Relaxed structures: Ti2Cr2AlC3

In Ti2Cr2AlC3, every Ti atom was replaced by Zr, Hf or Ta. Each began in the structure of Ti2Cr2AlC3, and the atoms and the lattice relaxed within its symmetry.

Zr2Cr2AlC3 (P63/mmc), held on the lattice of Ti2Cr2AlC3, relaxed in PBEsol (VASP):
{"group": "P6_3/mmc", "cell": {"a": 2.933, "c": 22.538}, "sites": [["Al", "2c", "1/3", "2/3", 0.25], ["C", "2a", 0, 0, 0], ["C", "4f", "1/3", "2/3", 0.6265], ["Cr", "4e", 0, 0, 0.1685], ["Zr", "4f", "1/3", "2/3", 0.0613]]}
